Relaxed structures: Nb3Pd on amorphous SiO2

The learned potential PET-MAD made the oxide and the electrode by melting and quenching. DFT then relaxed the atoms toward forces of 0.1 eV/Å.

A periodic stack of oxide and electrode (Nb53O68Pd18Si34), relaxed in r2SCAN:
173
Lattice="10.5 0 0 0 10.5 0 0 0 25.9893" pbc="T T T"
O 4.19 1.824 0.085
O 3.996 7.662 0.137
Si 2.405 7.333 0.291
O 1.98 5.77 0.446
O 6.606 7.804 0.357
O 8.451 3.327 0.521
O 9.038 8.95 0.461
Si 5.211 8.641 0.58
Si 3.017 2.511 0.921
O 6.655 1.411 1.177
Si 7.983 7.983 1.204
O 1.857 8.288 1.471
O 8.741 6.566 1.579
Si 7.982 2.223 1.656
O 2.194 1.414 1.764
O 3.708 3.56 1.943
O 9.187 1.177 1.976
O 5.036 9.061 2.131
O 7.505 8.505 2.665
O 0.084 9.5 2.93
Si 1.587 8.831 2.984
O 7.503 2.922 3.052
Si 8.882 6.218 3.146
Si 9.844 0.428 3.285
Si 2.094 1.141 3.361
Si 6.038 8.753 3.364
O 2.512 10.072 3.528
Si 3.686 3.626 3.558
O 9.839 4.983 3.736
O 0.566 1.352 3.846
O 2.846 4.953 3.926
O 7.455 5.95 3.883
O 2.007 7.551 3.91
O 3.019 2.24 4.114
O 5.189 3.686 4.138
O 9.695 7.294 4.125
O 5.305 7.534 4.133
O 8.7 0.333 4.394
Si 6.631 3.006 4.414
O 6.283 9.899 4.423
Si 2.431 6.255 4.787
Si 10.137 5.99 5.046
O 6.481 1.648 5.288
Si 7.378 0.177 5.383
O 7.375 3.945 5.517
Si 7.46 5.551 5.476
O 1.096 5.887 5.657
Si 5.035 7.272 5.712
O 3.609 6.51 5.845
O 8.928 5.896 6.159
O 6.226 6.259 6.199
O 4.96 8.593 6.575
Nb 5.733 1.512 7.7
Pd 8.138 2.913 7.732
Pd 0.163 1.173 7.862
Nb 8.257 10.497 7.928
Pd 3.021 0.446 7.967
Pd 0.691 3.879 8.239
Nb 5.791 9.346 8.179
Nb 8.839 7.953 8.666
Pd 0.985 6.577 9.013
Pd 6.396 6.709 9.031
Nb 3.598 5.566 9.233
Nb 9.084 5.312 9.28
Nb 6.385 4.061 9.539
Nb 3.994 2.676 9.573
Nb 9.359 2.642 9.916
Nb 1.539 1.212 10.035
Nb 6.842 1.305 10.051
Nb 4.36 0.026 10.252
Nb 1.904 8.963 10.335
Nb 1.823 4.044 10.524
Nb 9.668 10.354 10.459
Nb 4.712 7.84 10.75
Nb 7.216 9.075 10.691
Nb 9.969 7.631 11.186
Pd 7.507 6.344 11.505
Nb 2.221 6.571 11.607
Nb 4.702 5.074 11.689
Pd 10.126 5.028 11.807
Nb 7.703 3.74 11.941
Nb 5.204 2.47 12.208
Nb 0.125 2.378 12.255
Nb 8.124 1.08 12.549
Nb 2.846 1.262 12.468
Nb 0.491 10.168 12.769
Nb 5.629 10.28 12.781
Nb 3.094 8.933 13.013
Nb 5.759 7.579 13.216
Nb 8.483 8.757 13.2
Pd 1.915 4.541 13.288
Nb 8.888 6.11 13.937
Nb 0.825 7.363 13.93
Nb 6.362 4.854 14.142
Nb 9.231 3.418 14.541
Pd 1.326 2.218 14.661
Nb 6.625 2.206 14.776
Pd 9.484 0.597 14.891
Nb 4.101 0.894 14.939
Nb 3.811 3.542 14.862
Nb 3.733 6.154 14.918
Nb 7.029 9.996 15.2
Pd 4.41 8.782 15.427
Nb 1.619 10.054 15.388
Nb 6.74 7.277 15.654
Nb 0.953 4.963 15.799
Nb 9.706 8.313 15.899
Nb 8.717 5.221 16.547
Nb 2.015 7.471 16.707
Nb 5.881 4.729 16.83
Nb 10.261 2.141 16.985
Pd 7.713 2.629 17.09
Nb 2.315 1.835 17.193
Pd 4.956 2.171 17.212
Pd 8.536 10.449 17.424
Nb 3.358 4.933 17.457
Pd 5.856 9.919 17.484
Nb 7.786 7.747 17.813
Nb 3.24 9.735 17.841
Nb 4.783 7.335 17.897
Nb 0.603 10.025 17.964
Pd 10.424 6.73 18.099
Pd 0.792 4.162 18.274
O 3.298 10.195 19.898
O 8.077 0.6 20.132
O 4.731 4.603 20.079
O 5.491 7.139 20.119
Si 4.673 8.973 20.111
O 3.356 2.316 20.245
O 10.289 9.511 20.211
O 5.777 10.176 20.541
O 5.955 2.361 20.618
Si 3.045 0.898 20.947
Si 6.67 0.957 20.916
Si 4.586 3.186 20.863
Si 8.815 9.922 20.952
Si 5.219 5.852 21.057
O 1.496 0.826 21.386
O 7.836 8.749 21.517
O 4.101 8.632 21.65
Si 0.567 10.048 21.611
O 6.465 5.187 21.952
O 3.984 6.012 22.13
O 9.656 0.033 22.239
O 4.004 0.682 22.242
O 7.268 1.075 22.431
O 4.144 3.456 22.408
O 1.235 8.859 22.454
Si 4.327 9.685 22.852
Si 7.191 8.559 23.039
Si 3.865 4.829 23.25
O 5.89 9.524 23.304
O 6.583 7.144 23.424
Si 6.567 5.549 23.574
Si 7.715 1.554 23.904
O 8.691 2.845 23.884
O 2.429 4.853 23.989
O 8.51 8.686 23.959
Si 1.636 9.013 24.03
O 3.171 9.569 24.014
O 5.159 5.038 24.241
O 7.817 5.108 24.512
O 6.297 1.824 24.636
O 0.396 9.839 24.716
O 8.514 0.539 24.886
O 1.688 7.643 24.853
Si 8.873 3.97 25.049
Si 9.294 9.64 24.998
O 10.403 4.566 25.084
Si 1.523 4.635 25.34
O 5.357 10.053 25.797
Si 5.632 1.143 25.941
O 1.963 3.207 25.925

A periodic stack of oxide and electrode (Nb53O68Pd18Si34), relaxed in r2SCAN:
173
Lattice="10.5 0 0 0 10.5 0 0 0 27.1468" pbc="T T T"
O 0.911 5.786 0.097
O 2.473 3.666 0.577
O 5.161 8.933 0.766
Si 6.539 8.168 1.027
O 9.826 7.704 1.172
O 7.759 9.218 1.222
Si 4.025 9.959 1.236
Si 0.219 6.376 1.45
O 2.796 9.043 1.777
O 1.567 1.534 2.007
Si 9.174 8.972 1.97
O 10.021 10.351 1.964
Si 2.341 2.983 2.062
O 9.834 5.17 2.119
O 4.758 0.559 2.161
O 6.411 7.287 2.387
O 1.334 6.895 2.494
Si 0.192 1.083 2.765
O 9.796 2.465 2.822
Si 2.604 7.812 2.83
O 3.716 2.773 2.865
O 3.878 6.794 2.867
O 1.441 3.956 2.989
Si 10.333 3.987 3.131
Si 4.566 1.51 3.449
Si 5.236 7.432 3.503
O 8.932 8.588 3.517
O 4.837 8.971 3.842
O 5.943 2.195 4.006
O 0.482 0.575 4.294
O 2.41 8.541 4.267
O 3.822 0.619 4.599
O 9.967 4.389 4.642
O 5.671 6.79 4.929
Si 3.592 9.503 4.96
O 7.43 4.197 5.143
Si 8.777 8.265 5.077
Si 6.705 2.743 5.323
O 8.79 6.65 5.258
Si 8.79 5.041 5.527
O 7.292 8.702 5.631
Si 0.632 10.341 5.722
O 10.072 9.043 5.815
O 7.705 1.628 6.021
O 2.208 9.983 6.133
Si 5.899 7.832 6.2
O 4.445 8.79 6.254
O 5.685 2.665 6.641
O 0.406 0.863 6.992
O 9.141 4.934 7.106
Si 6.729 1.485 7.431
Pd 6.916 9.632 7.797
Pd 2.803 5.465 7.864
Nb 2.253 0.481 8.24
Pd 5.831 6.855 8.348
Nb 0.819 7.905 8.253
Pd 3.795 2.826 8.42
Nb 3.602 8.332 8.406
Pd 6.839 3.931 8.484
Nb 0.156 5.226 8.576
Nb 8.447 6.496 8.584
Nb 10.312 1.306 8.908
Pd 4.946 0.443 9.034
Pd 9.234 9.345 9.196
Pd 7.698 1.255 9.578
Nb 4.453 5.022 9.803
Nb 1.716 3.461 9.922
Nb 9.002 3.781 10.153
Nb 2.114 6.662 10.245
Nb 6.995 8.568 10.184
Nb 1.1 9.615 10.337
Nb 5.681 2.784 10.621
Nb 7.098 5.628 10.704
Nb 3.613 9.458 10.968
Nb 2.974 1.504 11.098
Nb 9.717 7.257 11.056
Pd 0.039 1.724 11.533
Nb 4.853 7.207 11.485
Nb 6.046 -0.001 11.705
Nb 0.442 4.976 12.033
Nb 8.835 10.096 12.118
Nb 3.304 4.506 12.303
Nb 7.791 2.547 12.372
Nb 2.255 7.387 12.737
Nb 5.904 4.701 12.909
Pd 8.498 5.34 12.864
Nb 7.079 7.95 13.08
Nb 1.103 9.916 13.247
Nb 4.857 1.991 13.343
Nb 1.628 2.833 13.38
Nb 4.42 9.408 13.758
Nb 10.212 7.315 13.931
Nb 9.725 1.423 14.201
Nb 7.008 0.334 14.358
Nb 4.619 6.369 14.504
Nb 1.744 5.368 14.842
Nb 2.748 0.911 14.965
Nb 9.753 4.291 14.99
Nb 7.221 3.275 15.16
Nb 7.793 6.281 15.333
Nb 2.496 8.17 15.289
Nb 8.875 9.19 15.34
Nb 3.807 3.724 15.534
Nb 5.979 8.211 15.98
Pd 0.948 2.559 16.153
Nb 5.26 1.675 16.317
Nb 0.743 10.011 16.252
Nb 9.019 1.59 16.694
Nb 0.103 6.947 16.695
Nb 6.018 5.171 17.076
Nb 3.53 6.448 17.143
Nb 3.828 9.879 17.095
Pd 7.085 10.339 17.233
Pd 8.831 4.728 17.386
Pd 1.726 4.668 17.592
Pd 8.057 7.597 17.644
Nb 2.742 1.866 18.009
Pd 6.897 2.605 18.101
Pd 1.884 8.367 18.221
Nb 4.352 3.728 18.536
Pd 5.224 7.924 18.491
Nb 5.217 0.534 19.03
O 10.491 2.911 19.905
O 8.122 4.236 20.496
O 5.641 9.693 20.473
Si 3.251 2.124 20.621
O 5.62 5.681 20.763
O 4.057 3.626 20.933
Si 9.675 3.953 20.907
O 10.212 8.075 21.009
O 10.416 0.368 21.072
Si 0.341 1.927 21.244
Si 7.118 5.233 21.325
O 10.343 5.4 21.277
O 4.321 1.132 21.413
O 1.91 2.054 21.601
O 8.028 6.528 21.653
Si 9.645 6.765 21.82
Si 4.876 4.666 21.893
Si 10.378 9.465 21.89
Si 4.988 10.203 21.851
O 9.877 2.905 22.165
O 3.865 9.164 22.393
O 6.381 4.302 22.493
O 1.248 9.314 22.745
O 9.021 9.438 22.809
O 6.091 0.004 23.001
O 3.912 5.194 23.057
O 9.859 7.104 23.421
Si 2.65 8.872 23.425
O 2.639 7.306 23.845
Si 8.931 8.327 24.024
O 10.211 1.279 24.217
O 7.515 7.609 24.325
Si 3.59 6.105 24.379
Si 6.111 0.174 24.612
O 2.902 9.707 24.771
O 5.01 6.715 24.905
O 4.809 1.077 25.03
O 7.593 0.713 25.076
Si 9.2 0.434 25.257
Si 6.243 7.678 25.34
O 5.809 9.234 25.289
O 9.392 9.29 25.27
O 2.139 1.595 25.355
Si 0.569 1.967 25.484
O 2.815 5.207 25.501
Si 3.347 0.542 25.561
O 0.657 3.569 25.79
O 10.015 1.165 26.518
Si 1.732 4.557 26.556
O 6.747 7.277 26.828
O 3.442 0.264 27.123

A periodic stack of oxide and electrode (Nb53O68Pd18Si34), relaxed in r2SCAN:
173
Lattice="10.5 0 0 0 10.5 0 0 0 27.2909" pbc="T T T"
O 4.616 2.152 0.022
O 3.878 6.552 0.036
O 1.289 1.718 0.184
Si 3.333 5.089 0.4
Si 1.923 9.193 0.536
O 1.801 5.231 0.96
Si 0.667 6.408 0.991
O 1.456 7.799 1.161
O 6.558 8.207 1.379
O 4.275 4.301 1.483
Si 4.455 2.671 1.571
Si 1.711 1.349 1.712
O 2.01 10.258 1.741
O 3.046 2.125 2.15
O 10.07 6.356 2.188
O 5.667 2.121 2.497
O 0.463 1.704 2.675
O 7.269 10.495 2.688
Si 6.978 8.885 2.78
O 8.314 8.116 3.319
Si 6.627 1.27 3.51
Si 9.457 6.993 3.556
O 5.639 8.699 3.718
Si 0.385 2.222 4.202
O 0.031 3.8 4.228
O 7.625 2.254 4.303
O 3.423 10.364 4.347
O 8.81 5.776 4.433
O 0.23 7.583 4.428
O 2.262 5.838 4.464
O 4.418 4.022 4.561
Si 4.884 9.735 4.71
O 5.85 0.534 4.754
O 1.861 1.996 4.804
O 9.851 1.446 5.163
Si 3.596 5.296 5.168
Si 9.694 4.702 5.283
Si 1.21 6.714 5.391
Si 2.765 0.862 5.471
O 4.504 6.554 5.628
Si 8.431 2.042 5.79
Si 4.452 3.271 6.056
O 0.257 5.616 6.146
O 3.959 1.76 6.161
O 8.803 3.691 6.204
O 4.618 9.066 6.174
O 2.19 7.531 6.432
O 3.319 4.416 6.606
O 2.039 10.498 6.6
O 5.861 3.545 6.77
Si 3.91 7.668 6.763
Pd 7.142 0.717 7.366
Nb 6.297 5.445 7.715
Pd 9.56 1.139 8.336
Nb 1.611 10.479 8.483
Nb 6.109 2.72 8.802
Nb 3.736 4.878 8.803
Nb 4.974 10.021 8.77
Pd 4.6 7.402 8.916
Pd 7.247 8.075 8.88
Nb 8.62 3.687 8.984
Nb 1.773 7.771 9.03
Pd 9.801 8.961 8.967
Pd 1.055 2.564 9.145
Pd 9.418 6.308 9.18
Nb 3.592 1.918 9.417
Nb 7.677 0.295 9.967
Nb 1.525 4.923 10.124
Nb 6.396 5.53 10.154
Nb 3.198 9.426 10.725
Nb 5.924 8.608 11.231
Nb 0.16 10.08 11.229
Nb 9.956 2.224 11.277
Nb 8.512 7.87 11.345
Nb 5.27 0.926 11.441
Nb 7.203 2.973 11.446
Nb 4.297 3.711 11.405
Nb 9.243 4.905 11.469
Nb 3.533 6.501 11.454
Pd 2.143 1.53 11.573
Nb 0.787 7.23 11.642
Nb 8.044 0.39 12.65
Nb 1.347 4.263 12.688
Nb 6.544 5.609 12.717
Nb 2.259 9.709 13.454
Nb 9.981 8.86 13.709
Nb 3.465 2.097 13.752
Nb 4.589 7.586 13.825
Nb 7.284 8.218 13.806
Pd 3.959 4.859 13.903
Pd 5.381 10.295 13.907
Nb 0.331 1.359 13.968
Nb 9.43 6.075 13.959
Nb 6.1 2.758 14.082
Nb 8.765 3.273 14.104
Nb 1.932 6.928 14.148
Nb 1.334 4.099 15.295
Nb 8.271 0.392 15.467
Nb 6.531 5.619 15.478
Nb 0.739 9.829 15.897
Nb 3.409 9.082 16.137
Nb 2.496 1.418 16.173
Nb 5.929 8.374 16.162
Nb 5.426 0.945 16.282
Nb 4.256 3.469 16.252
Nb 8.715 7.892 16.256
Nb 3.619 6.174 16.434
Nb 0.812 7 16.468
Pd 9.366 4.931 16.63
Nb 7.288 3.293 16.794
Nb 10.035 2.18 16.885
Nb 1.545 4.436 17.733
Pd 7.454 6.46 18.024
Pd 5.261 4.902 18.127
Nb 9.721 9.789 18.097
Pd 6.973 9.442 18.198
Pd 4.147 0.003 18.307
Pd 1.469 0.722 18.391
Nb 7.592 1.375 18.399
Pd 4.674 7.719 18.378
Pd 1.905 8.468 18.399
Nb 10.169 6.79 18.651
O 7.05 1.984 20.203
Si 10.051 0.73 20.39
O 0.241 2.248 20.623
O 0.65 10.088 21.004
O 0.794 7.286 21.112
O 1.34 4.614 21.254
O 8.877 0.719 21.562
Si 7.314 1.171 21.561
O 6.348 10.337 21.637
Si 0.648 3.214 21.828
Si 0.625 8.767 21.922
Si 1.434 6.046 22.033
O 2.936 6.505 22.456
O 9.665 8.653 22.575
O 4.555 8.621 22.728
O 1.691 2.446 22.82
O 9.897 3.706 22.779
O 7.003 2.012 22.938
O 1.876 8.795 22.97
Si 5.869 9.537 22.965
Si 3.215 7.901 23.277
O 0.557 5.926 23.401
O 7.115 8.582 23.428
Si 8.678 8.787 23.829
O 5.508 0.189 24.072
Si 10.304 4.635 24.067
Si 6.245 1.637 24.318
Si 1.564 2.368 24.437
O 8.803 10.239 24.521
O 5.302 2.861 24.806
O 0.627 1.154 24.929
O 0.881 3.77 24.926
O 3.366 7.603 24.863
O 9.183 7.702 24.895
O 9.088 5.124 25.013
O 2.966 2.035 25.132
O 7.178 1.418 25.622
Si 8.229 0.258 25.947
Si 4.121 2.835 25.913
Si 9.087 6.483 25.922
O 5.607 8.078 26.157
O 3.482 4.269 26.296
Si 4.035 7.807 26.327
Si 0.428 0.762 26.479
O 0.851 9.717 26.729
O 9.375 0.931 26.849
O 7.771 6.761 26.826
O 7.692 9.476 26.754
O 10.386 6.39 26.871
Si 6.911 8.118 27.1
O 3.35 9.058 27.084

A periodic stack of oxide and electrode (Nb53O68Pd18Si34), relaxed in r2SCAN:
173
Lattice="10.5 0 0 0 10.5 0 0 0 26.615" pbc="T T T"
Si 1.259 2.321 0.098
Si 7.222 4.124 0.395
O 5.894 5.048 0.417
O 3.285 8.844 0.407
O 10.407 2.943 0.749
Si 4.411 5.444 0.946
O 8.542 4.865 0.974
O 2.477 2.368 1.136
O 7.876 8.811 1.136
O 7.019 2.814 1.323
O 0.575 5.358 1.519
Si 9.907 4.241 1.571
O 4.391 6.859 1.744
Si 3.338 8.087 1.859
O 3.945 4.325 2.004
O 4.81 1.839 2.247
O 1.863 7.539 2.217
Si 3.505 2.803 2.299
Si 8.807 8.694 2.444
O 9.715 7.363 2.514
O 9.816 9.951 2.478
Si 0.638 6.586 2.579
Si 6.296 2.314 2.676
O 3.772 9.101 3.028
O 9.682 3.91 3.156
O 7.184 1.15 3.385
O 0.819 1.349 3.445
O 7.825 8.817 3.74
Si 10.469 0.037 3.825
O 2.909 2.752 3.802
O 6.136 3.507 3.793
O 0.791 5.843 4.025
O 7.236 6.295 4.077
Si 10.425 4.535 4.463
Si 1.664 2.116 4.613
Si 6.958 7.813 4.631
Si 4.184 9.248 4.587
O 0.829 9.445 4.625
O 4.635 0.276 4.846
O 5.446 8.241 4.849
O 9.328 0.486 4.875
Si 7.867 1.074 4.876
O 0.795 3.386 5.19
Si 6.469 3.362 5.379
O 7.907 2.597 5.454
O 9.279 5.119 5.482
Si 7.812 5.786 5.538
O 3.041 8.964 5.68
O 1.986 1.005 5.753
O 6.931 0.26 5.925
Si 1.665 9.837 6.039
O 5.37 2.444 6.119
O 6.686 4.783 6.115
O 7.679 7.363 6.121
Si 5.398 0.806 6.175
O 4.847 0.299 7.577
Pd 0.242 9.038 7.82
Pd 9.774 5.16 7.864
Nb 8.385 7.801 8.265
Pd 8.839 2.649 8.618
Pd 5.475 6.515 8.734
Pd 1.967 0.423 8.784
Pd 2.588 8.111 9.063
Pd 5.734 9.158 9.116
Pd 5.189 3.704 9.2
Nb 4.61 1.19 9.377
Nb 2.984 5.44 9.436
Pd 8.18 10.482 9.384
Nb 7.761 5.069 9.532
Nb 0.281 6.769 9.555
Pd 2.53 2.873 10.023
Nb 0.077 1.369 10.423
Nb 10.307 9.207 10.445
Nb 10.37 4.058 10.467
Nb 7.573 7.806 10.652
Nb 7.376 2.404 10.807
Nb 4.38 7.89 11.048
Nb 5.541 5.395 11.181
Nb 2.968 0.129 11.275
Nb 5.549 10.425 11.734
Nb 2.002 5.296 11.797
Pd 1.772 7.998 11.757
Pd 9.713 6.435 12.014
Nb 4.576 2.918 12.091
Nb 8.305 10.372 12.13
Nb 7.741 4.484 12.548
Nb 1.863 2.613 12.608
Nb 9.631 2.237 12.909
Nb 6.528 7.344 13.032
Nb 0.906 10.47 13.071
Nb 4.039 5.855 13.335
Nb 6.873 1.83 13.573
Nb 9.416 8.545 13.619
Pd 0.015 4.521 13.745
Nb 3.601 8.691 13.813
Nb 3.975 1.084 14.206
Nb 1.069 7.026 14.186
Nb 6.4 9.623 14.37
Nb 8.47 6.205 14.784
Nb 2.777 4.218 14.988
Nb 5.648 3.803 15.142
Nb 9.202 0.339 15.292
Nb 0.95 2.22 15.366
Nb 8.394 3.313 15.399
Nb 5.404 6.631 15.479
Nb 1.858 9.815 15.54
Nb 6.565 0.99 16.338
Nb 10.484 5.249 16.422
Nb 2.675 6.877 16.383
Nb 4.416 9.454 16.523
Nb 10.338 8.121 16.606
Nb 7.338 8.421 16.68
Nb 3.816 2.042 16.925
Nb 9.437 2.243 17.418
Nb 7.31 5.704 17.365
Nb 4.365 4.834 17.599
Nb 1.003 0.587 17.753
Nb 1.763 3.828 17.892
Nb 6.692 3.01 17.956
Nb 8.878 10.075 18.031
Pd 4.923 7.52 18.185
Nb 1.938 8.747 18.331
Pd 6.236 10.05 18.592
Pd 9.391 4.555 18.685
Pd 9.166 7.311 18.752
Pd 3.673 0.34 18.92
Nb 1.306 6.115 18.978
O 6.011 4.809 19.066
Si 3.576 2.656 19.571
O 1.902 2.962 20.056
O 7.187 3.111 20.616
Si 5.949 4.233 20.598
O 4.521 3.472 20.743
O 9.815 3.51 20.931
O 1.234 5.383 20.857
Si 0.945 3.82 21.105
O 8.874 1.127 21.525
Si 8.517 2.715 21.505
O 6.213 5.444 21.636
O 8.294 7.163 21.648
O 10.286 9.313 21.586
Si 9.365 8.159 22.358
Si 9.54 0.019 22.491
Si 7.101 6.455 22.539
O 1.225 3.215 22.593
O 8.114 3.104 23.012
O 8.527 9.382 23.124
O 6.235 7.653 23.206
O 10.232 7.269 23.395
O 10.351 0.685 23.745
O 7.785 5.612 23.732
Si 1.061 3.894 24.047
O 2.088 5.139 23.991
Si 8.401 4.184 24.178
O 10.007 4.302 24.325
Si 5.88 8.485 24.544
O 4.528 9.451 24.498
O 2.847 7.504 24.697
Si 10.451 7.605 24.973
O 0.685 9.049 25.046
Si 0.069 0.021 25.245
O 1.582 3.063 25.317
Si 2.303 6.101 25.251
O 6.989 9.36 25.273
O 7.613 3.693 25.495
Si 3.838 8.412 25.568
O 5.225 7.506 25.696
O 9.019 7.739 25.703
O 0.802 6.488 25.757
O 9.167 10.393 26.033
O 1.052 0.803 26.23
Si 8.249 9.079 26.203
O 3.273 5.498 26.389

A periodic stack of oxide and electrode (Nb53O68Pd18Si34), relaxed in r2SCAN:
173
Lattice="10.5 0 0 0 10.5 0 0 0 27.1512" pbc="T T T"
Si 1.12 5.972 0.033
O 1.638 1.773 0.357
O 5.212 7.778 0.447
Si 0.674 3.091 0.478
O 7.621 10.008 0.495
O 1.314 9.66 0.732
O 1.261 4.548 0.8
O 0.826 7.101 1.151
Si 5.982 4.969 1.413
O 7.287 5.997 1.549
O 10.019 2.822 1.615
O 4.557 5.678 1.739
Si 4.508 7.313 1.811
Si 1.533 8.417 1.758
O 3.075 8.004 1.951
Si 8.133 9.937 2.024
O 9.659 10.427 2.21
O 7.979 8.414 2.555
O 6.523 4.128 2.751
O 7.302 0.392 3.033
Si 7.679 5.3 2.997
Si 9.983 3.41 3.13
O 5.399 7.798 3.051
O 9.188 4.803 3.155
O 0.93 8.864 3.206
O 1.294 0.991 3.332
Si 0.201 10.293 3.446
O 1.047 3.601 3.573
Si 6.897 7.863 3.64
O 5.083 0.45 4.19
Si 1.692 2.278 4.247
O 7.376 6.396 4.155
O 9.282 2.45 4.255
Si 6.622 0.046 4.459
O 3.262 2.334 4.461
O 6.847 8.968 4.807
O 9.956 0.021 4.903
Si 4.057 1.145 5.215
Si 9.866 1.552 5.5
O 0.933 2.078 5.69
O 3.096 10.427 5.739
O 7.139 0.814 5.798
O 3.88 7.754 6.147
O 4.854 1.826 6.446
Si 3.706 9.277 6.766
O 9.381 1.93 6.996
O 5.308 9.838 7.018
Si 6.076 0.917 7.119
Nb 4.501 6.688 7.677
Pd 6.575 4.682 7.845
Pd 7.354 7.469 7.981
Nb 0.409 3.023 8.159
Pd 2.728 4.543 8.223
Pd 10.048 8.025 8.529
Nb 8.195 2.264 8.67
Nb 8.914 5.136 8.874
Nb 2.116 8.78 8.865
Nb 5.212 8.845 8.978
Pd 2.928 1.739 9.383
Nb 4.806 3.715 9.408
Pd 5.915 0.957 9.457
Nb 0.791 5.787 9.463
Nb 8.366 10.023 9.842
Nb 0.553 0.316 10.046
Pd 5.823 6.443 10.071
Nb 3.16 6.774 10.25
Pd 8.253 7.426 10.52
Nb 9.995 2.827 10.617
Nb 7.22 4.162 10.795
Nb 3.402 9.859 10.823
Nb 2.132 3.818 10.972
Nb 0.345 8.139 11.136
Pd 7.471 1.685 11.517
Nb 4.703 1.976 11.597
Nb 9.76 5.475 11.731
Nb 6.518 9.518 11.708
Nb 4.53 4.918 11.903
Nb 1.918 1.461 12.296
Nb 9.583 0.364 12.378
Pd 4.535 7.866 12.486
Nb 7.024 6.193 12.671
Nb 2.071 6.347 12.883
Nb 8.758 8.317 13.093
Nb 1.475 9.446 13.202
Nb 4.467 0.091 13.456
Nb 8.757 3.4 13.497
Pd 0.852 3.932 13.487
Nb 6.052 3.247 13.756
Nb 7.483 0.64 14.078
Nb 3.33 3.038 14.099
Nb 10.39 6.462 14.325
Nb 4.752 5.842 14.394
Nb 0.06 1.728 14.856
Nb 6.558 8.557 14.905
Nb 7.564 5.36 15.187
Nb 3.799 8.379 15.167
Nb 9.734 9.762 15.302
Nb 2.258 0.336 15.363
Nb 2.398 5.416 15.691
Nb 5.262 0.89 15.83
Pd 1.338 8.028 15.751
Nb 7.878 2.48 16.2
Nb 5.098 3.786 16.434
Nb 8.811 7.43 16.51
Nb 10.249 4.173 16.614
Pd 2.456 2.72 16.686
Nb 5.492 6.516 16.95
Nb 7.969 10.368 17.254
Nb 0.165 1.177 17.619
Nb 5.572 9.051 17.585
Pd 3.152 7.904 17.74
Pd 3.278 0.149 17.779
Nb 7.781 4.97 17.789
Nb 0.407 9.242 17.862
Nb 0.664 6.436 17.963
Nb 5.925 1.548 18.149
Pd 3.221 5.119 18.111
Pd 7.794 8.052 18.743
Pd 5.488 4.019 19.013
Si 10.474 3.635 19.067
O 1.095 2.47 19.658
O 7.383 5.064 19.747
O 1.14 6.639 19.844
O 9.605 3.859 20.484
Si 8.308 4.717 21.008
Si 1.414 1.838 21.147
O 2.446 0.548 21.162
Si 1.907 6.788 21.249
O 10.466 1.066 21.438
O 2.971 5.544 21.446
O 2.566 8.298 21.372
O 8.813 6.121 21.596
O 9.639 8.609 21.558
O 2.089 3.059 22.084
O 7.359 3.945 22.076
Si 2.342 9.727 22.134
Si 9.986 10.133 22.113
O 0.769 6.651 22.395
Si 9.733 7.171 22.374
O 4.68 3.66 22.526
Si 3.15 4.294 22.504
O 8.538 10.488 22.723
O 0.877 9.762 22.884
Si 6.214 3.378 23.073
O 6.601 1.788 23.273
O 3.348 9.898 23.387
Si 7.925 1.007 23.801
O 2.893 5.071 23.947
O 9.217 7.168 23.905
O 9.142 2.032 24.19
O 6.352 4.07 24.521
O 2.323 7.787 24.515
Si 2.81 9.336 24.821
Si 3.065 6.372 24.925
O 4.639 6.761 25.127
O 7.697 0.166 25.161
Si 9.127 6.805 25.483
O 1.75 10.375 25.477
O 6.552 8.488 25.558
Si 9.384 2.208 25.784
O 7.977 5.677 25.773
O 4.05 9.251 25.842
Si 7.145 4.282 25.912
Si 5.104 8.038 26.027
O 0.05 3.264 26.133
O 10.481 6.134 26.053
O 8.962 8.285 26.175
Si 7.755 9.383 26.157
O 8.024 2.954 26.302
O 2.541 6.082 26.424
O 9.986 0.807 26.46
Si 1.047 0.379 26.854
O 6.017 4.345 27.089
